Relaxed structures: P42/mnm CrO2(100) on Pnma Fe3C(110)

3 cells of CrO2(100) on 1 of Fe3C(110), with [010] along [001]; the film is strained by +3.0% and −4.8% in the plane and +1.0% along its normal. The learned potential PET-MAD placed the film on the substrate, for up to three pairs of terminations. DFT then relaxed up to 6 Å on each side of the interface, with the rest of the substrate held and the rest of the film rigid, and the same atoms of each slab alone.

The interface (12 C, 18 Cr, 36 Fe and 36 O atoms), relaxed in r2SCAN+rVV10:
102
Lattice="4.5383 0 0 0 8.3196 0 0 0 38.4" pbc="T T F"
Fe 0.738 4.595 6.621
C 1.986 2.99 6.665
Fe 1.529 6.871 7.017
Fe 1.532 1.062 7.118
Fe 3.801 8.274 7.227
Fe 3.798 2.466 7.327
Fe 3.007 4.741 7.724
C 4.255 6.346 7.679
Fe 1.532 2.99 8.646
C 0.283 1.385 8.69
Fe 0.74 5.266 9.042
Fe 0.738 7.777 9.143
Fe 3.007 6.669 9.252
Fe 3.009 0.86 9.352
Fe 3.801 3.136 9.749
C 2.552 4.741 9.704
Fe 0.738 1.385 10.671
C 1.986 8.1 10.715
Fe 1.529 3.661 11.067
Fe 1.532 6.171 11.168
Fe 3.801 5.064 11.277
Fe 3.798 7.575 11.377
C 4.255 3.136 11.729
Fe 3.007 1.531 11.774
C 0.273 6.507 12.738
Fe 1.532 8.1 12.696
Fe 0.753 2.067 13.101
Fe 0.746 4.575 13.2
Fe 3.024 3.457 13.31
Fe 3.004 5.966 13.388
C 2.569 1.532 13.743
Fe 3.806 8.251 13.783
Fe 0.743 6.518 14.711
C 1.95 4.943 14.794
Fe 1.573 0.511 15.161
Fe 1.496 3.046 15.237
Fe 3.792 1.84 15.303
Fe 3.744 4.426 15.424
C 4.255 8.258 15.708
Fe 3.029 6.684 15.808
C 0.108 3.205 16.593
Fe 1.484 4.914 16.833
Fe 0.865 7.258 17.042
Fe 0.648 1.457 17.278
Fe 2.941 2.712 17.411
Fe 3.288 0.063 17.565
C 2.524 6.495 17.665
Fe 3.74 5.032 17.869
O 1.557 2.368 18.727
O 0.56 8.21 18.718
O 0.767 4.998 18.832
Cr 1.652 6.585 19.674
Cr 1.717 3.789 20.022
Cr 1.697 1.076 20.089
O 2.745 5.198 20.424
O 2.714 8.002 20.407
O 2.751 2.415 20.758
O 0.386 6.595 21.101
O 0.377 1.065 21.193
O 0.4 3.782 21.178
Cr 4.02 5.219 22.051
Cr 4.015 7.948 22.078
Cr 4.01 2.432 22.219
O 3.066 1.006 22.93
O 3.07 3.851 22.923
O 3.045 6.582 22.856
O 0.825 2.426 23.447
O 0.809 5.204 23.387
O 0.806 7.969 23.391
Cr 1.725 1.032 24.314
Cr 1.726 3.823 24.309
Cr 1.712 6.585 24.283
O 2.635 2.426 25.156
O 2.635 5.199 25.156
O 2.635 7.973 25.156
O 0.365 1.04 25.624
O 0.365 3.813 25.624
O 0.365 6.586 25.624
Cr 4.008 2.426 26.503
Cr 4.008 5.199 26.503
Cr 4.008 7.973 26.503
O 3.112 1.04 27.381
O 3.112 3.813 27.381
O 3.112 6.586 27.381
O 0.843 2.426 27.85
O 0.843 5.199 27.85
O 0.843 7.973 27.85
Cr 1.739 1.04 28.728
Cr 1.739 3.813 28.728
Cr 1.739 6.586 28.728
O 2.635 2.426 29.607
O 2.635 5.199 29.607
O 2.635 7.973 29.607
O 0.365 1.04 30.075
O 0.365 3.813 30.075
O 0.365 6.586 30.075
Cr 4.008 2.426 30.953
Cr 4.008 5.199 30.953
Cr 4.008 7.973 30.953
O 3.112 1.04 31.832
O 3.112 3.813 31.832
O 3.112 6.586 31.832

The slab of Pnma Fe3C(110) alone (12 C and 36 Fe atoms), relaxed in r2SCAN+rVV10:
48
Lattice="4.5383 0 0 0 8.3196 0 0 0 25.6" pbc="T T F"
C 1.986 2.99 7.231
Fe 0.738 4.595 7.186
Fe 1.529 6.871 7.582
Fe 1.532 1.062 7.683
Fe 3.801 8.274 7.792
Fe 3.798 2.466 7.893
C 4.255 6.346 8.245
Fe 3.007 4.741 8.289
Fe 1.532 2.99 9.211
C 0.283 1.385 9.255
Fe 0.74 5.266 9.608
Fe 0.738 7.777 9.708
Fe 3.007 6.669 9.817
Fe 3.009 0.86 9.918
Fe 3.801 3.136 10.314
C 2.552 4.741 10.27
Fe 0.738 1.385 11.236
C 1.986 8.1 11.281
Fe 1.529 3.661 11.632
Fe 1.532 6.171 11.733
Fe 3.801 5.064 11.842
Fe 3.798 7.575 11.943
Fe 3.007 1.531 12.339
C 4.255 3.136 12.294
C 0.285 6.508 13.304
Fe 1.532 8.1 13.261
Fe 0.728 2.053 13.653
Fe 0.735 4.583 13.75
Fe 2.995 3.447 13.871
Fe 3.016 5.966 13.942
C 2.526 1.526 14.322
Fe 3.806 8.261 14.351
C 2.005 4.896 15.308
Fe 0.758 6.497 15.278
Fe 1.512 0.501 15.725
Fe 1.44 3.013 15.776
Fe 3.719 1.825 15.906
Fe 3.808 4.366 15.993
Fe 3.005 6.689 16.311
C 4.249 8.253 16.338
Fe 1.542 4.91 17.28
C 0.296 3.355 17.542
Fe 0.754 7.223 17.678
Fe 0.608 1.406 17.821
Fe 2.886 2.781 17.91
Fe 2.909 0.14 17.953
C 2.393 6.454 18.201
Fe 3.832 5.162 18.266

The strained slab of P42/mnm CrO2(100) alone (18 Cr and 36 O atoms), relaxed in r2SCAN+rVV10:
54
Lattice="4.5383 0 0 0 8.3196 0 0 0 25.92" pbc="T T F"
O 1.098 2.412 6.47
O 1.098 5.185 6.47
O 1.098 7.958 6.47
Cr 1.573 1.025 7.501
Cr 1.573 3.798 7.501
Cr 1.573 6.571 7.501
O 2.717 2.411 8.159
O 2.717 5.184 8.159
O 2.717 7.958 8.159
O 0.357 1.025 8.734
O 0.357 3.798 8.734
O 0.357 6.571 8.734
Cr 3.92 2.411 9.668
Cr 3.92 5.184 9.668
Cr 3.92 7.957 9.668
O 2.989 1.025 10.472
O 2.989 3.798 10.472
O 2.989 6.571 10.472
O 0.733 2.412 10.982
O 0.733 5.185 10.982
O 0.733 7.958 10.982
Cr 1.633 1.024 11.874
Cr 1.633 3.797 11.874
Cr 1.633 6.571 11.874
O 2.551 2.412 12.726
O 2.551 5.185 12.726
O 2.551 7.958 12.726
O 0.281 1.025 13.194
O 0.281 3.798 13.194
O 0.281 6.571 13.194
Cr 3.924 2.412 14.073
Cr 3.924 5.185 14.073
Cr 3.924 7.958 14.073
O 3.028 1.025 14.951
O 3.028 3.798 14.951
O 3.028 6.571 14.951
O 0.759 2.412 15.42
O 0.759 5.185 15.42
O 0.759 7.958 15.42
Cr 1.655 1.025 16.298
Cr 1.655 3.798 16.298
Cr 1.655 6.571 16.298
O 2.551 2.412 17.177
O 2.551 5.185 17.177
O 2.551 7.958 17.177
O 0.281 1.025 17.645
O 0.281 3.798 17.645
O 0.281 6.571 17.645
Cr 3.924 2.412 18.524
Cr 3.924 5.185 18.524
Cr 3.924 7.958 18.524
O 3.028 1.025 19.402
O 3.028 3.798 19.402
O 3.028 6.571 19.402

The interface (12 C, 18 Cr, 36 Fe and 36 O atoms), relaxed in r2SCAN+rVV10:
102
Lattice="4.5383 0 0 0 8.3196 0 0 0 40.32" pbc="T T F"
Fe 3.801 6.346 7.212
Fe 0.738 4.595 8.134
C 1.986 2.99 8.178
Fe 1.529 6.871 8.53
Fe 1.532 1.062 8.63
Fe 3.801 8.274 8.74
Fe 3.798 2.466 8.84
Fe 3.007 4.741 9.237
C 4.255 6.346 9.192
C 0.283 1.385 10.203
Fe 1.532 2.99 10.159
Fe 0.74 5.266 10.555
Fe 0.738 7.777 10.655
Fe 3.007 6.669 10.765
Fe 3.009 0.86 10.865
C 2.552 4.741 11.217
Fe 3.801 3.136 11.262
Fe 0.738 1.385 12.184
C 1.986 8.1 12.228
Fe 1.529 3.661 12.58
Fe 1.532 6.171 12.68
Fe 3.801 5.064 12.79
Fe 3.798 7.575 12.89
C 4.255 3.136 13.242
Fe 3.007 1.531 13.287
Fe 1.51 8.121 14.202
C 0.287 6.514 14.265
Fe 0.752 2.083 14.622
Fe 0.773 4.604 14.707
Fe 3.052 3.448 14.806
Fe 3.009 5.986 14.889
C 2.541 1.537 15.289
Fe 3.778 8.248 15.274
C 2.004 4.923 16.249
Fe 0.695 6.516 16.297
Fe 1.498 0.517 16.68
Fe 1.636 3.042 16.749
Fe 3.868 1.801 16.825
Fe 3.786 4.466 16.934
C 4.212 8.115 17.144
Fe 2.886 6.594 17.367
C 0.224 3.223 17.941
Fe 2.971 0.287 18.725
Fe 0.723 7.357 18.706
Fe 2.991 2.915 18.814
Fe 1.308 5.031 18.771
Fe 0.862 1.763 19.056
C 2.431 6.722 19.197
O 4.433 0.138 20.109
O 0.078 5.387 20.225
O 4.168 2.682 20.322
Cr 3.595 6.858 21.123
Cr 3.725 4.145 21.461
Cr 3.613 1.351 21.559
O 2.654 5.472 21.973
O 2.591 8.28 21.956
O 2.621 2.759 22.165
O 0.419 1.361 22.65
O 0.417 6.897 22.552
O 0.445 4.096 22.652
Cr 1.336 5.532 23.51
Cr 1.319 8.248 23.523
Cr 1.353 2.731 23.644
O 2.288 6.894 24.33
O 2.285 1.31 24.372
O 2.279 4.15 24.381
O 4.537 5.512 24.841
O 0.002 8.272 24.849
O 4.528 2.731 24.885
Cr 3.635 6.891 25.738
Cr 3.627 1.339 25.76
Cr 3.627 4.126 25.755
O 2.717 2.732 26.606
O 2.717 5.506 26.606
O 2.717 8.279 26.606
O 0.448 1.346 27.074
O 0.448 4.119 27.074
O 0.448 6.892 27.074
Cr 1.343 2.732 27.953
Cr 1.343 5.506 27.953
Cr 1.343 8.279 27.953
O 2.239 1.346 28.831
O 2.239 4.119 28.831
O 2.239 6.892 28.831
O 4.508 2.732 29.3
O 4.508 5.506 29.3
O 4.508 8.279 29.3
Cr 3.612 1.346 30.178
Cr 3.612 4.119 30.178
Cr 3.612 6.892 30.178
O 2.717 2.732 31.057
O 2.717 5.506 31.057
O 2.717 8.279 31.057
O 0.448 1.346 31.525
O 0.448 4.119 31.525
O 0.448 6.892 31.525
Cr 1.343 2.732 32.404
Cr 1.343 5.506 32.404
Cr 1.343 8.279 32.404
O 2.239 1.346 33.282
O 2.239 4.119 33.282
O 2.239 6.892 33.282

The slab of Pnma Fe3C(110) alone (12 C and 36 Fe atoms), relaxed in r2SCAN+rVV10:
48
Lattice="4.5383 0 0 0 8.3196 0 0 0 25.6" pbc="T T F"
Fe 3.801 6.346 6.747
C 1.986 2.99 7.714
Fe 0.738 4.595 7.669
Fe 1.529 6.871 8.066
Fe 1.532 1.062 8.166
Fe 3.801 8.274 8.275
Fe 3.798 2.466 8.376
C 4.255 6.346 8.728
Fe 3.007 4.741 8.772
C 0.283 1.385 9.739
Fe 1.532 2.99 9.694
Fe 0.74 5.266 10.091
Fe 0.738 7.777 10.191
Fe 3.007 6.669 10.3
Fe 3.009 0.86 10.401
Fe 3.801 3.136 10.797
C 2.552 4.741 10.753
Fe 0.738 1.385 11.719
C 1.986 8.1 11.764
Fe 1.529 3.661 12.116
Fe 1.532 6.171 12.216
Fe 3.801 5.064 12.325
Fe 3.798 7.575 12.426
Fe 3.007 1.531 12.822
C 4.255 3.136 12.778
Fe 1.524 8.105 13.734
C 0.283 6.513 13.8
Fe 0.733 2.059 14.135
Fe 0.748 4.593 14.253
Fe 3.027 3.461 14.362
Fe 3.009 5.954 14.419
C 2.528 1.536 14.798
Fe 3.776 8.243 14.835
C 2.039 4.892 15.797
Fe 0.69 6.492 15.824
Fe 1.487 0.472 16.164
Fe 1.521 3.004 16.227
Fe 3.755 1.843 16.371
Fe 3.866 4.397 16.549
Fe 2.904 6.636 16.804
C 4.192 8.236 16.794
C 0.36 3.212 17.833
Fe 1.58 4.854 17.827
Fe 0.544 7.218 18.232
Fe 2.869 0.149 18.35
Fe 0.651 1.336 18.261
Fe 2.978 2.797 18.381
C 2.24 6.629 18.573

The interface (12 C, 18 Cr, 36 Fe and 36 O atoms), relaxed in r2SCAN+rVV10:
102
Lattice="4.5383 0 0 0 8.3196 0 0 0 40.32" pbc="T T F"
C 1.986 2.99 7.268
Fe 1.529 6.871 7.62
Fe 1.532 1.062 7.721
Fe 3.801 8.274 7.83
Fe 3.798 2.466 7.93
Fe 3.007 4.741 8.327
C 4.255 6.346 8.282
Fe 1.532 2.99 9.249
C 0.283 1.385 9.293
Fe 0.74 5.266 9.645
Fe 0.738 7.777 9.745
Fe 3.007 6.669 9.855
Fe 3.009 0.86 9.955
C 2.552 4.741 10.307
Fe 3.801 3.136 10.352
Fe 0.738 1.385 11.274
C 1.986 8.1 11.318
Fe 1.529 3.661 11.67
Fe 1.532 6.171 11.77
Fe 3.801 5.064 11.88
Fe 3.798 7.575 11.98
C 4.255 3.136 12.332
Fe 3.007 1.531 12.377
C 0.283 6.495 13.343
Fe 1.532 8.1 13.299
Fe 0.735 2.047 13.698
Fe 0.753 4.586 13.781
Fe 3.009 3.429 13.867
Fe 3.005 5.982 13.963
C 2.533 1.533 14.409
Fe 3.791 8.277 14.39
C 1.99 4.908 15.312
Fe 0.719 6.518 15.344
Fe 1.505 0.504 15.81
Fe 1.588 2.965 15.797
Fe 3.795 4.392 15.889
Fe 3.836 1.798 16.031
C 4.266 8.13 16.294
Fe 2.957 6.689 16.361
C 0.224 3.375 17.163
Fe 1.567 4.852 17.28
Fe 3.003 0.209 17.928
Fe 0.809 7.34 17.878
Fe 0.999 1.818 18.141
Fe 3.122 2.828 18.125
Fe 3.879 5.189 18.138
C 2.408 6.396 18.203
O 4.309 8.199 19.38
Fe 1.447 4.044 19.627
O 4.467 2.582 19.685
O 4.529 5.314 19.86
Cr 3.49 6.75 20.644
Cr 3.539 1.173 20.728
Cr 3.583 3.938 20.86
O 2.384 5.297 21.248
O 2.406 2.581 21.305
O 2.429 8.144 21.284
O 0.254 1.205 22.016
O 0.228 6.747 21.996
O 0.307 3.95 22.099
Cr 1.204 5.369 22.932
Cr 1.196 8.117 22.865
Cr 1.223 2.562 22.964
O 2.189 1.168 23.69
O 2.191 3.97 23.713
O 2.191 6.746 23.668
O 4.435 8.12 24.232
O 4.443 2.571 24.266
O 4.439 5.353 24.251
Cr 3.518 1.182 25.119
Cr 3.515 3.963 25.126
Cr 3.518 6.74 25.113
O 2.599 2.575 25.973
O 2.599 5.348 25.973
O 2.599 8.121 25.973
O 0.33 1.188 26.441
O 0.33 3.961 26.441
O 0.33 6.734 26.441
Cr 1.226 2.575 27.32
Cr 1.226 5.348 27.32
Cr 1.226 8.121 27.32
O 2.122 1.188 28.198
O 2.122 3.961 28.198
O 2.122 6.734 28.198
O 4.391 2.575 28.666
O 4.391 5.348 28.666
O 4.391 8.121 28.666
Cr 3.495 1.188 29.545
Cr 3.495 3.961 29.545
Cr 3.495 6.734 29.545
O 2.599 2.575 30.423
O 2.599 5.348 30.423
O 2.599 8.121 30.423
O 0.33 1.188 30.892
O 0.33 3.961 30.892
O 0.33 6.734 30.892
Cr 1.226 2.575 31.77
Cr 1.226 5.348 31.77
Cr 1.226 8.121 31.77
O 2.122 1.188 32.649
O 2.122 3.961 32.649
O 2.122 6.734 32.649

The slab of Pnma Fe3C(110) alone (12 C and 36 Fe atoms), relaxed in r2SCAN+rVV10:
48
Lattice="4.5383 0 0 0 8.3196 0 0 0 25.6" pbc="T T F"
C 1.986 2.99 6.747
Fe 1.529 6.871 7.099
Fe 1.532 1.062 7.2
Fe 3.801 8.274 7.309
Fe 3.798 2.466 7.409
Fe 3.007 4.741 7.806
C 4.255 6.346 7.761
Fe 1.532 2.99 8.728
C 0.283 1.385 8.772
Fe 0.74 5.266 9.124
Fe 0.738 7.777 9.225
Fe 3.007 6.669 9.334
Fe 3.009 0.86 9.434
Fe 3.801 3.136 9.831
C 2.552 4.741 9.786
Fe 0.738 1.385 10.753
C 1.986 8.1 10.797
Fe 1.529 3.661 11.149
Fe 1.532 6.171 11.249
Fe 3.801 5.064 11.359
Fe 3.798 7.575 11.459
C 4.255 3.136 11.811
Fe 3.007 1.531 11.856
C 0.283 6.495 12.822
Fe 1.532 8.1 12.778
Fe 0.746 2.056 13.173
Fe 0.741 4.574 13.276
Fe 3.019 3.451 13.392
Fe 3.008 5.96 13.463
C 2.559 1.544 13.859
Fe 3.798 8.254 13.875
C 1.986 4.896 14.85
Fe 0.711 6.476 14.814
Fe 1.532 0.445 15.183
Fe 1.537 2.985 15.289
Fe 3.775 1.824 15.462
Fe 3.775 4.385 15.529
Fe 2.958 6.689 15.819
C 4.274 8.237 15.849
C 0.216 3.178 16.76
Fe 1.516 4.845 16.907
Fe 0.747 7.192 17.198
Fe 0.783 1.322 17.3
Fe 3.001 0.091 17.498
Fe 2.998 2.775 17.598
C 2.358 6.484 17.73
Fe 3.793 5.257 17.817
Fe 0.745 3.305 18.649
